Relaxed structures from a DFT study of an O vacancy in a stack of orthorhombic Hf0.5Zr0.5O2 between W(001) electrodes with 6.0 more O per nm²

They can include metastable forms and reference structures, such as a clean host or a free molecule. Learned potentials proposed many of the starting structures, and made any amorphous part.

A periodic cell (Hf30O136W78Zr30), relaxed in r2SCAN:
274
Lattice="11.3919 0 0 0.3881 11.6729 0 0.3466 0.543 26.3883" pbc="T T T"
W 9.362 4.937 0.024
W 11.217 7.6 0.018
W 8.537 9.392 0.027
W 1.545 10.409 0.027
W 10.019 0.397 0.084
W 3.047 1.502 0.073
W 0.505 3.208 0.084
W 2.345 5.923 0.072
W 6.794 6.788 0.067
W 4.137 8.622 0.106
W 5.269 1.932 1.535
W 7.125 4.524 1.533
W 3.806 10.893 1.528
W 0.845 0.97 1.595
W 9.663 2.688 1.61
W 2.713 3.739 1.58
W 11.488 5.403 1.613
W 4.538 6.455 1.577
W 8.982 7.187 1.594
W 1.959 8.182 1.56
W 6.35 9.085 1.553
W 10.765 9.857 1.577
W 8.199 11.692 1.586
W 4.912 4.119 3.149
W 6.008 11.319 3.15
W 10.02 0.492 3.197
W 3.07 1.44 3.176
W 7.467 2.296 3.16
W 0.476 3.198 3.211
W 9.295 4.967 3.178
W 2.311 5.925 3.185
W 6.749 6.801 3.158
W 11.139 7.687 3.184
W 4.168 8.635 3.186
W 8.576 9.485 3.172
W 1.596 10.411 3.176
W 4.527 6.353 4.637
W 0.849 0.978 4.724
W 5.278 1.87 4.718
W 9.657 2.748 4.741
W 2.694 3.66 4.671
W 7.093 4.532 4.697
W 11.49 5.45 4.726
W 8.929 7.244 4.702
W 1.958 8.166 4.673
W 6.373 9.057 4.687
W 10.786 9.963 4.7
W 3.819 10.868 4.67
W 8.208 11.739 4.756
W 9.991 0.59 6.334
W 3.092 1.38 6.328
W 7.437 2.303 6.346
W 4.883 4.124 6.302
W 9.268 4.986 6.291
W 2.303 5.91 6.287
W 6.69 6.777 6.258
W 11.126 7.716 6.285
W 4.144 8.594 6.302
W 8.631 9.527 6.313
W 1.646 10.405 6.299
W 6.015 11.238 6.313
W 0.486 3.251 6.362
W 4.476 6.392 7.643
W 2.719 3.669 7.675
W 3.826 10.753 7.75
W 0.81 0.96 7.806
W 8.785 7.196 7.8
W 1.791 8.027 7.791
W 6.449 9.023 7.79
W 10.847 10.078 7.765
W 5.402 1.823 7.901
W 7.155 4.602 7.883
W 11.33 5.698 7.936
W 9.719 2.913 7.954
W 8.165 11.495 8.122
O 6.194 0.692 9.304
O 8.417 3.841 9.348
O 9.882 6.366 9.298
O 11.843 11.41 9.35
O 8.884 1.027 9.541
O 1.725 1.739 9.503
O 2.785 4.222 9.508
O 4.253 6.671 9.547
O 7.765 7.824 9.492
O 10.612 9.054 9.462
O 5.518 9.243 9.512
O 6.353 5.188 9.735
O 3.377 10.616 9.684
O 4.91 2.825 9.838
O 1.792 8.179 9.801
O 10.692 2.957 9.87
O 0.653 5.54 9.921
O 8.261 10.471 9.977
Zr 3.7 8.492 10.441
Zr 8.135 5.886 10.461
Zr 10.199 10.814 10.537
Zr 1.095 3.65 10.593
Zr 4.458 4.854 10.582
Zr 11.346 7.406 10.558
Zr 2.139 11.83 10.766
Zr 8.924 2.462 10.92
Zr 7.034 9.156 10.949
Zr 5.272 1.289 11.065
O 7.111 1.887 11.868
O 8.265 4.332 11.936
O 9.805 6.49 11.885
O 3.69 6.682 11.903
O 10.63 9.043 11.932
O 6.245 11.123 11.893
O 1.261 1.925 12.022
O 2.893 4.118 11.968
O 5.192 8.78 11.963
O 0.62 11.191 11.956
O 3.443 0.517 12.062
O 7.31 7.269 12.093
O 2.791 9.654 12.19
O 9.26 0.371 12.257
O 5.615 5.042 12.401
O 1.088 7.374 12.435
O 0.479 4.652 12.471
O 10.067 2.723 12.634
O 8.166 9.702 12.625
O 4.891 2.481 12.733
Hf 2.15 5.772 13.14
Hf 5.372 6.984 13.145
Hf 4.571 10.413 13.141
Hf 9.982 4.727 13.212
Hf 9.181 8.04 13.206
Hf 0.944 9.347 13.162
Hf 7.857 11.687 13.204
Hf 11.096 1.093 13.286
Hf 2.921 2.424 13.27
Hf 6.642 3.505 13.258
O 7.273 1.738 14.43
O 3.678 6.543 14.443
O 5.179 8.741 14.416
O 6.073 11.246 14.415
O 1.217 1.874 14.541
O 2.77 4.058 14.527
O 8.167 4.252 14.481
O 9.688 6.383 14.47
O 10.594 8.863 14.479
O 0.681 11.036 14.477
O 3.39 10.502 14.834
O 6.119 6.117 14.911
O 7.908 8.118 14.921
O 1.655 8.446 14.924
O 9.961 1.132 15.025
O 3.654 1.427 14.97
O 1.023 5.814 14.966
O 8.536 10.836 14.991
O 5.55 3.514 15.078
O 10.594 3.825 15.053
Zr 5.547 1.462 15.727
Zr 3.513 8.442 15.729
Zr 6.845 9.675 15.707
Zr 8.893 2.7 15.762
Zr 1.068 3.806 15.823
Zr 4.393 5.027 15.788
Zr 7.973 6.12 15.757
Zr 11.357 7.332 15.774
Zr 10.406 10.783 15.806
Zr 2.374 11.992 15.81
O 7.358 1.942 17.009
O 8.255 4.452 17.032
O 9.786 6.635 17.029
O 3.788 6.806 17.035
O 5.32 8.96 16.988
O 10.724 9.119 17.038
O 6.215 11.451 16.979
O 1.359 2.139 17.108
O 2.887 4.316 17.112
O 0.822 11.322 17.064
O 2.859 9.518 17.409
O 3.173 0.42 17.515
O 4.908 2.442 17.52
O 10.066 2.75 17.547
O 5.608 5.097 17.511
O 7.346 7.133 17.513
O 1.14 7.416 17.515
O 8.044 9.746 17.461
O 0.432 4.829 17.552
O 9.798 11.794 17.564
Hf 4.614 10.506 18.248
Hf 11.123 1.198 18.345
Hf 6.639 3.503 18.261
Hf 9.924 4.769 18.306
Hf 5.468 7.077 18.303
Hf 9.063 8.181 18.29
Hf 1 9.445 18.288
Hf 7.886 11.756 18.257
Hf 3.034 2.427 18.363
Hf 2.138 5.848 18.372
O 5.171 8.754 19.544
O 6.117 11.228 19.521
O 7.247 1.757 19.552
O 8.148 4.24 19.562
O 9.648 6.432 19.582
O 3.691 6.516 19.609
O 10.582 8.909 19.559
O 0.678 11.063 19.619
O 1.235 1.854 19.68
O 2.685 4.046 19.687
O 3.389 10.504 19.915
O 5.438 3.524 19.952
O 10.621 3.831 20.031
O 7.887 8.203 20.014
O 1.67 8.432 19.95
O 8.548 10.819 19.995
O 9.954 1.207 20.061
O 3.691 1.423 20.051
O 0.987 5.852 20.109
O 6.114 6.149 20.051
Zr 5.575 1.459 20.797
Zr 11.318 7.422 20.841
Zr 3.508 8.493 20.806
Zr 10.361 10.831 20.847
Zr 8.889 2.741 20.854
Zr 4.418 4.973 20.905
Zr 7.95 6.204 20.873
Zr 6.849 9.729 20.887
Zr 2.39 11.963 20.893
Zr 1.01 3.807 21.001
O 8.252 4.542 22.136
O 10.725 9.226 22.141
O 6.242 11.527 22.093
O 7.385 2.028 22.194
O 9.811 6.729 22.168
O 3.768 6.88 22.226
O 5.297 9.064 22.173
O 2.89 4.365 22.321
O 2.846 9.692 22.322
O 0.814 11.344 22.262
O 1.358 2.157 22.356
O 4.945 2.652 22.373
O 3.259 0.492 22.523
O 10.252 2.972 22.47
O 5.714 5.214 22.511
O 1.255 7.678 22.483
O 8.16 9.858 22.499
O 9.769 12.035 22.494
O 0.466 5.081 22.627
O 7.365 7.331 22.581
Hf 2.148 6.085 23.346
Hf 10.958 1.277 23.356
Hf 3.201 2.42 23.363
Hf 6.613 3.583 23.374
Hf 9.929 4.886 23.364
Hf 5.516 7.144 23.383
Hf 1.08 9.571 23.362
Hf 7.876 11.806 23.401
Hf 9.158 8.295 23.452
Hf 4.503 10.552 23.477
O 10.899 8.819 24.641
O 6.209 10.988 24.585
O 5.094 3.729 24.732
O 8.209 3.94 24.665
O 9.415 6.402 24.677
O 4.8 8.661 24.653
O 2.695 10.301 24.707
O 3.987 1.192 24.842
O 3.647 5.939 24.807
O 9.028 10.901 24.819
O 6.948 1.602 24.861
O 9.705 1.815 24.91
O 2.085 3.002 25.015
O 6.31 6.217 25.024
O 1.439 7.162 25.03
O 12.012 11.78 24.973
O 11.016 4.458 25.082
O 7.949 8.558 25.089
W 7.933 2.814 26.288
W 5.233 4.801 26.305
W 6.356 11.974 26.303

A periodic cell (Hf30O135W78Zr30), relaxed in HSE06:
273
Lattice="11.3919 0 0 0.3881 11.6729 0 0.3466 0.543 26.3883" pbc="T T T"
W 3.149 1.463 0.011
W 5.02 4.096 -0.001
W 9.473 4.953 0.042
W 8.629 9.372 0.034
W 1.57 10.332 0.049
W 10.128 0.428 0.141
W 0.58 3.212 0.076
W 2.416 5.941 0.147
W 6.86 6.746 0.082
W 4.235 8.593 0.164
W 5.388 1.877 1.519
W 3.942 10.874 1.517
W 0.954 0.973 1.582
W 9.777 2.712 1.634
W 2.814 3.731 1.565
W 7.23 4.498 1.564
W 0.209 5.455 1.567
W 4.605 6.384 1.573
W 9.047 7.163 1.617
W 2.043 8.181 1.565
W 6.44 9.024 1.587
W 10.851 9.868 1.611
W 8.347 11.703 1.656
W 10.134 0.504 3.229
W 3.178 1.416 3.167
W 7.568 2.289 3.178
W 0.571 3.207 3.21
W 5.005 4.097 3.172
W 9.39 4.967 3.187
W 2.39 5.908 3.215
W 6.832 6.778 3.174
W 11.219 7.68 3.186
W 4.252 8.615 3.205
W 8.668 9.47 3.184
W 1.694 10.404 3.182
W 6.11 11.297 3.153
W 4.604 6.33 4.638
W 0.953 0.973 4.719
W 5.37 1.849 4.712
W 9.756 2.744 4.748
W 2.78 3.639 4.659
W 7.181 4.518 4.711
W 11.57 5.447 4.723
W 9.001 7.236 4.708
W 2.038 8.159 4.688
W 6.456 9.04 4.695
W 10.869 9.956 4.71
W 3.915 10.855 4.673
W 8.306 11.729 4.776
W 3.171 1.367 6.329
W 7.519 2.296 6.344
W 4.955 4.11 6.314
W 9.344 4.978 6.301
W 2.381 5.903 6.305
W 6.764 6.766 6.269
W 11.183 7.705 6.284
W 4.219 8.575 6.313
W 8.717 9.517 6.319
W 1.723 10.398 6.306
W 6.102 11.231 6.314
W 10.078 0.581 6.355
W 0.566 3.234 6.366
W 2.782 3.669 7.671
W 4.543 6.37 7.655
W 0.898 0.959 7.812
W 8.836 7.182 7.816
W 1.798 7.982 7.825
W 6.522 9.053 7.804
W 10.943 10.076 7.793
W 3.903 10.714 7.766
W 5.495 1.789 7.897
W 7.212 4.626 7.891
W 9.771 2.906 7.95
W 11.396 5.731 7.966
W 8.251 11.461 8.149
O 6.258 0.685 9.312
O 8.474 3.841 9.348
O 9.939 6.362 9.311
O 0.5 11.38 9.352
O 1.753 1.694 9.52
O 2.815 4.174 9.512
O 7.824 7.814 9.504
O 10.682 9.053 9.498
O 5.567 9.224 9.507
O 8.927 0.985 9.591
O 4.295 6.629 9.553
O 6.401 5.177 9.732
O 3.4 10.584 9.669
O 4.963 2.805 9.848
O 10.721 2.933 9.848
O 1.829 8.144 9.823
O 0.696 5.523 9.947
O 8.308 10.433 9.995
Zr 3.732 8.453 10.424
Zr 8.174 5.876 10.457
Zr 10.235 10.797 10.542
Zr 1.115 3.624 10.582
Zr 4.491 4.808 10.567
Zr 11.379 7.392 10.576
Zr 2.158 11.786 10.769
Zr 8.934 2.464 10.897
Zr 7.068 9.128 10.953
Zr 5.308 1.267 11.056
O 7.138 1.867 11.873
O 8.278 4.319 11.938
O 9.819 6.475 11.905
O 3.707 6.66 11.897
O 5.211 8.756 11.947
O 6.268 11.105 11.892
O 3.471 0.488 12.025
O 1.277 1.892 12.019
O 2.904 4.093 11.955
O 10.646 9.021 11.967
O 0.646 11.17 11.972
O 7.317 7.243 12.08
O 2.8 9.626 12.159
O 9.278 0.312 12.29
O 5.619 5.009 12.386
O 1.107 7.358 12.436
O 0.484 4.619 12.467
O 10.076 2.697 12.591
O 8.162 9.662 12.638
O 4.901 2.443 12.716
Hf 2.152 5.743 13.125
Hf 5.382 6.953 13.131
Hf 4.576 10.387 13.115
Hf 9.984 4.697 13.223
Hf 9.191 8.012 13.233
Hf 0.954 9.318 13.182
Hf 7.864 11.656 13.204
Hf 11.085 1.072 13.283
Hf 2.929 2.391 13.255
Hf 6.644 3.477 13.26
O 7.245 1.705 14.441
O 3.681 6.503 14.434
O 5.166 8.714 14.414
O 6.066 11.202 14.421
O 1.218 1.828 14.539
O 2.747 4.028 14.51
O 8.16 4.209 14.494
O 9.663 6.345 14.508
O 10.602 8.801 14.521
O 0.64 11.008 14.507
O 3.336 10.467 14.759
O 3.636 1.366 14.948
O 6.116 6.073 14.901
O 7.879 8.093 14.93
O 1.64 8.387 14.939
O 9.922 1.111 15.014
O 10.584 3.754 15.029
O 1 5.798 14.956
O 8.512 10.79 14.995
O 5.515 3.481 15.063
Zr 5.523 1.426 15.718
Zr 3.499 8.416 15.694
Zr 6.824 9.65 15.716
Zr 8.867 2.676 15.775
Zr 1.053 3.766 15.792
Zr 4.378 4.996 15.775
Zr 7.943 6.118 15.778
Zr 11.367 7.291 15.83
Zr 10.355 10.785 15.804
Zr 2.355 11.941 15.786
O 7.311 1.935 17.014
O 8.243 4.453 17.039
O 3.759 6.789 17.019
O 5.262 8.962 17.003
O 6.183 11.425 16.985
O 1.309 2.124 17.122
O 2.85 4.285 17.082
O 9.757 6.672 17.073
O 10.708 9.152 17.059
O 0.777 11.328 17.107
O 2.788 9.546 17.271
O 11.752 4.858 17.422
O 3.134 0.374 17.459
O 4.843 2.417 17.466
O 5.574 5.094 17.488
O 7.294 7.141 17.523
O 8.025 9.72 17.451
O 9.732 11.803 17.537
O 10.018 2.738 17.557
O 1.161 7.482 17.626
Hf 6.562 3.477 18.244
Hf 0.956 9.557 18.23
Hf 2.982 2.365 18.339
Hf 9.902 4.753 18.311
Hf 2.093 5.791 18.341
Hf 5.395 7.079 18.308
Hf 9.033 8.179 18.337
Hf 4.53 10.456 18.258
Hf 7.834 11.717 18.282
Hf 11.011 1.187 18.421
O 6.072 11.111 19.517
O 7.097 1.712 19.569
O 8.042 4.179 19.571
O 9.462 6.357 19.618
O 5.06 8.737 19.582
O 10.77 8.677 19.567
O 1.16 1.754 19.738
O 2.561 3.984 19.668
O 3.536 6.522 19.658
O 2.932 10.208 19.72
O 11.849 10.994 19.663
O 3.636 1.174 19.897
O 5.255 3.501 19.859
O 0.741 5.768 19.878
O 10.544 3.741 20.001
O 5.994 6.113 20.03
O 7.815 8.191 20.019
O 8.563 10.709 19.962
O 9.795 1.178 20.106
Zr 5.422 1.486 20.783
Zr 8.789 2.754 20.868
Zr 7.788 6.189 20.898
Zr 11.117 7.191 20.904
Zr 6.803 9.714 20.92
Zr 2.288 11.812 20.904
Zr 0.93 3.828 20.967
Zr 4.374 4.953 20.953
Zr 3.492 8.542 21.02
Zr 10.25 10.81 21.051
O 1.611 7.644 21.517
O 6.248 11.585 22.011
O 8.188 4.572 22.134
O 7.259 2.116 22.199
O 9.572 6.757 22.18
O 5.13 9.24 22.153
O 0.664 11.508 22.234
O 4.808 2.836 22.252
O 2.72 4.54 22.255
O 3.858 6.952 22.326
O 10.777 9.131 22.272
O 2.627 9.903 22.272
O 3.25 0.618 22.355
O 1.273 2.305 22.424
O 11.682 5.396 22.427
O 10.196 3.055 22.461
O 5.715 5.271 22.502
O 7.214 7.51 22.51
O 8.232 9.96 22.473
O 9.685 12.11 22.605
Hf 2.008 6.383 23.139
Hf 3.111 2.546 23.343
Hf 10.911 1.401 23.387
Hf 6.549 3.631 23.447
Hf 9.834 4.923 23.403
Hf 7.743 11.92 23.374
Hf 5.518 7.207 23.501
Hf 9.07 8.327 23.476
Hf 4.391 10.772 23.564
Hf 0.941 9.855 23.723
O 1.118 7.887 24.318
O 6.107 11.146 24.523
O 8.23 4.002 24.616
O 3.742 1.148 24.693
O 4.911 3.744 24.725
O 3.191 6.107 24.75
O 9.509 6.485 24.711
O 4.802 8.755 24.674
O 2.718 10.436 24.677
O 6.925 1.765 24.82
O 10.391 9.243 24.889
O 11.935 11.705 24.898
O 9.727 1.881 25.008
O 2.065 3.033 25.027
O 11.072 4.498 25.043
O 6.273 6.141 25.043
O 7.826 8.526 25.057
O 8.479 11.173 25.107
W 8.053 2.881 26.283
W 11.602 8.376 26.32
W 6.708 11.987 26.299

A periodic cell (Hf30O135W78Zr30, net moment 1 μB), relaxed in HSE06:
273
Lattice="11.3919 0 0 0.3881 11.6729 0 0.3466 0.543 26.3883" pbc="T T T"
W 9.317 5.004 0.019
W 2.306 6.028 0.021
W 8.525 9.495 0.034
W 3.001 1.585 0.108
W 0.469 3.261 0.079
W 6.725 6.918 0.067
W 4.118 8.802 0.056
W 10.002 0.477 0.157
W 7.069 4.625 1.548
W 7.77 0.138 1.592
W 0.774 1.005 1.588
W 5.216 2.036 1.567
W 9.6 2.763 1.598
W 2.654 3.822 1.558
W 11.454 5.507 1.572
W 4.473 6.521 1.554
W 8.924 7.261 1.583
W 1.95 8.267 1.576
W 6.322 9.197 1.552
W 10.714 9.935 1.59
W 3.778 11.013 1.587
W 9.974 0.578 3.224
W 3.017 1.533 3.2
W 7.418 2.393 3.179
W 0.431 3.28 3.198
W 4.858 4.222 3.158
W 9.256 5.061 3.172
W 2.273 6.005 3.171
W 6.703 6.895 3.153
W 11.099 7.762 3.168
W 4.133 8.724 3.171
W 8.541 9.572 3.171
W 1.556 10.489 3.178
W 5.966 11.412 3.165
W 4.481 6.448 4.63
W 0.806 1.058 4.724
W 5.23 1.958 4.728
W 9.618 2.831 4.726
W 2.642 3.751 4.654
W 7.049 4.625 4.698
W 11.444 5.532 4.707
W 8.883 7.328 4.686
W 1.916 8.243 4.678
W 6.33 9.137 4.679
W 10.74 10.033 4.703
W 3.778 10.952 4.678
W 7.781 0.144 4.76
W 3.039 1.469 6.334
W 7.398 2.386 6.341
W 4.838 4.214 6.306
W 9.226 5.068 6.288
W 2.268 5.999 6.274
W 6.654 6.863 6.264
W 11.068 7.787 6.263
W 4.105 8.682 6.298
W 8.592 9.593 6.308
W 1.598 10.488 6.295
W 5.97 11.321 6.313
W 9.943 0.661 6.351
W 0.449 3.33 6.353
W 4.438 6.467 7.638
W 2.67 3.76 7.655
W 3.775 10.841 7.742
W 0.752 1.012 7.817
W 8.744 7.245 7.819
W 1.692 8.047 7.823
W 6.416 9.155 7.787
W 10.83 10.133 7.778
W 5.416 1.85 7.924
W 9.669 2.99 7.925
W 7.108 4.681 7.891
W 11.329 5.789 7.95
W 8.164 11.521 8.147
O 6.199 0.733 9.318
O 8.399 3.875 9.336
O 9.884 6.401 9.28
O 11.806 11.441 9.335
O 1.666 1.736 9.516
O 2.755 4.213 9.509
O 4.248 6.678 9.55
O 10.633 9.088 9.47
O 5.54 9.253 9.514
O 8.854 0.998 9.61
O 7.81 7.809 9.576
O 3.355 10.61 9.668
O 10.655 2.984 9.824
O 6.343 5.208 9.751
O 1.785 8.18 9.82
O 4.892 2.825 9.877
O 0.629 5.543 9.925
O 8.236 10.453 9.986
Zr 3.697 8.49 10.423
Zr 8.138 5.885 10.454
Zr 10.17 10.817 10.534
Zr 1.063 3.647 10.577
Zr 4.442 4.843 10.562
Zr 11.335 7.411 10.558
Zr 2.121 11.831 10.751
Zr 8.897 2.485 10.893
Zr 7.037 9.133 10.968
Zr 5.276 1.283 11.079
O 7.112 1.88 11.883
O 8.251 4.327 11.94
O 9.793 6.475 11.884
O 3.683 6.66 11.9
O 5.182 8.76 11.948
O 10.618 9.022 11.942
O 6.234 11.119 11.918
O 0.62 11.172 11.93
O 3.433 0.5 12.037
O 1.25 1.909 12.013
O 2.877 4.097 11.957
O 7.294 7.246 12.121
O 2.792 9.628 12.19
O 9.258 0.317 12.297
O 5.586 5.007 12.393
O 1.08 7.354 12.434
O 0.466 4.632 12.457
O 10.059 2.702 12.579
O 8.147 9.672 12.637
O 4.884 2.446 12.744
Hf 2.14 5.748 13.131
Hf 5.362 6.952 13.137
Hf 4.563 10.387 13.141
Hf 9.969 4.697 13.209
Hf 9.165 8.011 13.213
Hf 0.937 9.32 13.157
Hf 7.85 11.661 13.221
Hf 11.078 1.07 13.267
Hf 2.911 2.402 13.259
Hf 6.623 3.487 13.269
O 7.247 1.707 14.447
O 5.16 8.709 14.415
O 0.659 11.012 14.449
O 6.065 11.202 14.44
O 1.22 1.833 14.528
O 2.748 4.033 14.521
O 8.164 4.209 14.49
O 9.668 6.35 14.482
O 3.67 6.51 14.451
O 10.594 8.819 14.487
O 3.369 10.459 14.837
O 6.113 6.064 14.905
O 7.889 8.08 14.938
O 1.641 8.411 14.947
O 9.936 1.098 15.006
O 3.649 1.384 14.97
O 10.59 3.764 15.028
O 0.998 5.784 14.962
O 8.519 10.789 15.005
O 5.525 3.472 15.088
Zr 5.54 1.419 15.741
Zr 3.504 8.407 15.723
Zr 6.832 9.64 15.72
Zr 8.881 2.661 15.764
Zr 1.055 3.769 15.805
Zr 4.387 4.99 15.786
Zr 7.954 6.092 15.764
Zr 11.345 7.291 15.779
Zr 10.396 10.753 15.771
Zr 2.381 11.969 15.792
O 7.346 1.907 17.014
O 8.245 4.419 17.034
O 9.775 6.606 17.042
O 3.77 6.764 17.038
O 5.298 8.929 16.994
O 10.693 9.092 17.031
O 0.817 11.264 17.011
O 6.204 11.407 17
O 1.353 2.094 17.086
O 2.88 4.261 17.1
O 2.858 9.459 17.422
O 4.898 2.39 17.519
O 10.058 2.706 17.527
O 0.417 4.797 17.505
O 5.586 5.056 17.507
O 7.327 7.1 17.516
O 1.129 7.395 17.546
O 8.023 9.689 17.469
O 9.788 11.756 17.52
O 3.531 12.03 17.532
Hf 0.977 9.425 18.212
Hf 11.112 1.138 18.316
Hf 6.621 3.459 18.266
Hf 9.915 4.718 18.298
Hf 5.435 7.055 18.309
Hf 9.045 8.127 18.309
Hf 4.587 10.433 18.295
Hf 7.889 11.695 18.258
Hf 3.022 2.379 18.354
Hf 2.132 5.797 18.352
O 0.631 10.988 19.523
O 6.128 11.143 19.543
O 7.228 1.681 19.563
O 8.149 4.137 19.572
O 9.557 6.342 19.598
O 5.106 8.693 19.561
O 10.716 8.743 19.564
O 1.249 1.782 19.651
O 2.657 4 19.695
O 3.617 6.5 19.663
O 9.952 1.133 20.032
O 3.727 1.341 20.028
O 5.414 3.47 19.953
O 10.643 3.76 19.993
O 0.919 5.826 20.013
O 6.088 6.083 20.014
O 7.879 8.133 20.033
O 3.294 10.381 19.991
O 8.605 10.701 19.955
Zr 5.589 1.423 20.809
Zr 10.41 10.751 20.845
Zr 8.934 2.673 20.854
Zr 4.436 4.936 20.921
Zr 7.879 6.117 20.907
Zr 11.21 7.252 20.891
Zr 3.449 8.445 20.947
Zr 6.88 9.68 20.884
Zr 2.431 11.97 20.88
Zr 0.989 3.792 21.006
O 1.496 7.635 22.034
O 0.846 11.23 22.036
O 8.293 4.454 22.135
O 5.295 9.019 22.11
O 6.26 11.481 22.091
O 7.421 1.969 22.194
O 9.748 6.656 22.175
O 3.867 6.803 22.245
O 10.76 9.106 22.169
O 1.44 2.108 22.292
O 2.89 4.359 22.334
O 4.98 2.629 22.382
O 10.37 2.931 22.404
O 5.815 5.174 22.449
O 8.181 9.859 22.504
O 9.837 11.993 22.466
O 0.454 5.164 22.552
O 7.353 7.323 22.563
O 2.895 9.589 22.575
O 3.67 12.13 22.566
Hf 11.131 1.151 23.225
Hf 2.176 6.135 23.282
Hf 3.255 2.402 23.398
Hf 6.674 3.54 23.396
Hf 9.929 4.814 23.399
Hf 5.547 7.112 23.421
Hf 4.64 10.507 23.44
Hf 7.915 11.809 23.415
Hf 9.114 8.254 23.471
Hf 1.019 9.524 23.471
O 0.957 11.306 24.523
O 10.754 8.829 24.649
O 6.262 11.079 24.597
O 5.173 3.837 24.725
O 8.307 3.882 24.675
O 9.342 6.387 24.654
O 5.02 8.666 24.657
O 3.608 5.99 24.793
O 1.523 7.499 24.806
O 4.128 1.335 24.927
O 6.985 1.693 24.873
O 10.29 1.803 24.877
O 9.08 11.052 24.861
O 2.087 2.995 25.014
O 11.05 4.572 25.082
O 6.325 6.236 25.056
O 7.945 8.645 25.09
O 3.269 10.349 25.062
W 5.205 4.87 26.313
W 6.285 12.084 26.3
W 7.773 2.927 26.376
W 11.618 8.348 26.368
W 1.883 10.868 26.363
